Relaxed crystal structures

ScMoB3 (Cmcm), relaxed in r2SCAN:
{"group": "Cmcm", "cell": {"a": 3.326, "b": 19.251, "c": 3.106}, "sites": [["Sc", "4c", 0, 0.0713, 0.25], ["Mo", "4c", 0, 0.794, 0.25], ["B", "4c", 0, 0.3821, 0.25], ["B", "4c", 0, 0.4766, 0.25], ["B", "4c", 0, 0.6674, 0.25]]}

ScMoB4 (Immm), relaxed in r2SCAN:
{"group": "Immm", "cell": {"a": 3.08, "b": 5.299, "c": 6.7}, "sites": [["Sc", "2a", 0, 0, 0], ["Mo", "2c", 0.5, 0.5, 0], ["B", "8l", 0, 0.3359, 0.2515]]}

MoB4 (R-3m), relaxed in r2SCAN:
{"group": "R-3m", "cell": {"a": 2.942, "c": 16.507}, "sites": [["Mo", "3a", 0, 0, 0], ["B", "6c", 0, 0, 0.1376], ["B", "6c", 0, 0, 0.2408]]}

ScMo2B4 (Immm), relaxed in PBEsol:
{"group": "Immm", "cell": {"a": 3.233, "b": 13.737, "c": 3.095}, "sites": [["Sc", "2c", 0.5, 0.5, 0], ["Mo", "4g", 0, 0.1873, 0], ["B", "4g", 0, 0.3643, 0], ["B", "4h", 0, 0.4331, 0.5]]}

ScMo3B6 (Amm2), relaxed in r2SCAN:
{"group": "Amm2", "cell": {"a": 3.084, "b": 3.272, "c": 19.021}, "sites": [["Sc", "2a", 0, 0, 0.0705], ["Mo", "2b", 0.5, 0, 0.9286], ["Mo", "2a", 0, 0, 0.7989], ["Mo", "2b", 0.5, 0, 0.2051], ["B", "2a", 0, 0, 0.3829], ["B", "2b", 0.5, 0, 0.618], ["B", "2a", 0, 0, 0.4752], ["B", "2b", 0.5, 0, 0.5209], ["B", "2a", 0, 0, 0.668], ["B", "2b", 0.5, 0, 0.332]]}

MoB2 (Pmmn), relaxed in r2SCAN:
{"group": "Pmmn", "origin": 2, "cell": {"a": 4.636, "b": 2.918, "c": 4.221}, "sites": [["Mo", "2a", 0.25, 0.25, 0.121], ["B", "4f", 0.0568, 0.25, 0.616]]}

ScMo2B6 (R-3m), relaxed in r2SCAN:
{"group": "R-3m", "cell": {"a": 5.276, "c": 10.108}, "sites": [["Sc", "3b", 0, 0, 0.5], ["Mo", "6c", 0, 0, 0.1811], ["B", "18f", 0.3281, 0, 0]]}

ScMo2B6 (R-3m), relaxed in PBEsol:
{"group": "R-3m", "cell": {"a": 5.268, "c": 9.945}, "sites": [["Sc", "3b", 0, 0, 0.5], ["Mo", "6c", 0, 0, 0.1788], ["B", "18f", 0.3287, 0, 0]]}

ScMo2B6 (C2/m), relaxed in PBEsol:
{"group": "C2/m", "cell": {"a": 8.389, "b": 3.068, "c": 6.218, "beta": 97.72}, "sites": [["Sc", "2a", 0, 0, 0], ["Mo", "4i", 0.3372, 0, 0.3361], ["B", "4i", 0.0558, 0, 0.3887], ["B", "4i", 0.2784, 0, 0.944], ["B", "4i", 0.3888, 0, 0.7229]]}

ScMo2B6 (R-3m), relaxed in r2SCAN:
{"group": "R-3m", "cell": {"a": 3.034, "c": 31.588}, "sites": [["Sc", "3a", 0, 0, 0], ["Mo", "6c", 0, 0, 0.1067], ["B", "6c", 0, 0, 0.1765], ["B", "6c", 0, 0, 0.3897], ["B", "6c", 0, 0, 0.277]]}

Sc2MoB6 (P6/mmm), relaxed in PBEsol:
{"group": "P6/mmm", "cell": {"a": 5.326, "c": 3.349}, "sites": [["Mo", "1a", 0, 0, 0], ["Sc", "2c", "1/3", "2/3", 0], ["B", "6k", 0.3298, 0, 0.5]]}

ScMo3B4 (Pmm2), relaxed in r2SCAN:
{"group": "Pmm2", "cell": {"a": 3.214, "b": 3.106, "c": 8.642}, "sites": [["Sc", "1a", 0, 0, 0.146], ["Mo", "1b", 0, 0.5, 0.8451], ["Mo", "1c", 0.5, 0, 0.645], ["Mo", "1d", 0.5, 0.5, 0.3653], ["B", "1a", 0, 0, 0.4418], ["B", "1b", 0, 0.5, 0.5586], ["B", "1c", 0.5, 0, 0.9306], ["B", "1d", 0.5, 0.5, 0.0383]]}
